Relaxed surfaces of BaLa4Si7Al3 (P-6m2)

Miller indices refer to the conventional cell with roughly a = 4.2 Å, c = 22.5 Å. A slab's termination, or an adsorbate's site, needn't be the most stable one. Unless it was free, the lattice is the bulk crystal's, which may come from another functional.

A (0001) slab with Ba beyond the crystal's formula (3 Al, 2 Ba, 4 La and 7 Si atoms), relaxed in r2SCAN:
16
Lattice="4.2016 0 0 -2.1008 3.6387 0 0 0 38.7187" pbc="T T F"
Ba 0 0 8.122
Si 2.101 1.213 10.441
Si 0 2.426 10.39
La 0 0 12.586
Al 2.101 1.213 14.846
Si 0 2.426 14.868
La 0 0 17.11
Si 2.101 1.213 19.359
Al 0 2.426 19.359
La 0 0 21.609
Al 2.101 1.213 23.872
Si 0 2.426 23.851
La 0 0 26.132
Si 2.101 1.213 28.277
Si 0 2.426 28.329
Ba 0 0 30.597

A (0001) slab with Al3Ba2La2Si3 beyond the crystal's formula (6 Al, 3 Ba, 6 La and 10 Si atoms), relaxed in r2SCAN:
25
Lattice="4.2016 0 0 -2.1008 3.6387 0 0 0 52.234" pbc="T T F"
Ba 0 0 7.61
Al 2.101 1.213 9.955
Si 0 2.426 10.258
La 0 0 12.412
Si 2.101 1.213 14.622
Al 0 2.426 14.668
La 0 0 16.911
Al 2.101 1.213 19.137
Si 0 2.426 19.17
La 0 0 21.418
Si 2.101 1.213 23.54
Si 0 2.426 23.705
Ba 0 0 26.117
Si 0 2.426 28.529
Si 2.101 1.213 28.694
La 0 0 30.816
Al 2.101 1.213 33.097
Si 0 2.426 33.064
La 0 0 35.323
Si 2.101 1.213 37.612
Al 0 2.426 37.566
La 0 0 39.822
Si 0 2.426 41.976
Al 2.101 1.213 42.279
Ba 0 0 44.624

A (0001) slab with AlBa2Si beyond the crystal's formula (4 Al, 3 Ba, 4 La and 8 Si atoms), relaxed in r2SCAN:
19
Lattice="4.2016 0 0 -2.1008 3.6387 0 0 0 43.2232" pbc="T T F"
Ba 0 0 7.608
Al 0 2.426 9.953
Si 2.101 1.213 10.263
La 0 0 12.423
Si 0 2.426 14.631
Al 2.101 1.213 14.667
La 0 0 16.927
Si 2.101 1.213 19.079
Si 0 2.426 19.165
Ba 0 0 21.612
Si 2.101 1.213 24.144
Si 0 2.426 24.058
La 0 0 26.296
Al 2.101 1.213 28.556
Si 0 2.426 28.593
La 0 0 30.8
Si 2.101 1.213 32.961
Al 0 2.426 33.27
Ba 0 0 35.615

A (0001) slab (6 Al, 2 Ba, 8 La and 14 Si atoms), relaxed in r2SCAN:
30
Lattice="4.2016 0 0 0 7.2774 0 0 0 38.7187" pbc="T T F"
Ba 0 7.218 8.142
Si 0 2.473 10.015
Si 2.101 6.049 10.238
Si 2.101 1.22 10.545
Si 0 4.856 10.527
La 2.101 3.642 12.602
La 0 7.276 12.589
Si 0 2.429 14.814
Si 2.101 6.064 14.844
Al 2.101 1.217 14.878
Al 0 4.853 14.875
La 0 0.002 17.108
La 2.101 3.64 17.103
Si 2.101 1.215 19.36
Al 0 2.427 19.355
Si 0 4.853 19.359
Al 2.101 6.066 19.363
La 0 0.002 21.616
La 2.101 3.641 21.61
Al 2.101 1.214 23.844
Al 0 4.856 23.84
Si 0 2.425 23.875
Si 2.101 6.067 23.905
La 0 0.003 26.117
La 2.101 3.637 26.13
Si 2.101 1.218 28.192
Si 0 4.859 28.174
Si 0 2.411 28.48
Si 2.101 6.111 28.703
Ba 2.101 3.579 30.576

A (0001) slab with Ba3Si4 beyond the crystal's formula (3 Al, 4 Ba, 4 La and 11 Si atoms), relaxed in r2SCAN:
22
Lattice="4.2016 0 0 -2.1008 3.6387 0 0 0 48.1221" pbc="T T F"
Ba 0 0 7.683
Si 2.101 1.213 9.896
Si 0 2.426 10.221
Ba 0 0 12.641
Si 0 2.426 15.034
Si 2.101 1.213 15.162
La 0 0 17.299
Al 2.101 1.213 19.561
Si 0 2.426 19.564
La 0 0 21.807
Si 2.101 1.213 24.061
Al 0 2.426 24.061
La 0 0 26.315
Al 2.101 1.213 28.561
Si 0 2.426 28.558
La 0 0 30.824
Si 2.101 1.213 32.96
Si 0 2.426 33.088
Ba 0 0 35.481
Si 0 2.426 37.901
Si 2.101 1.213 38.226
Ba 0 0 40.439
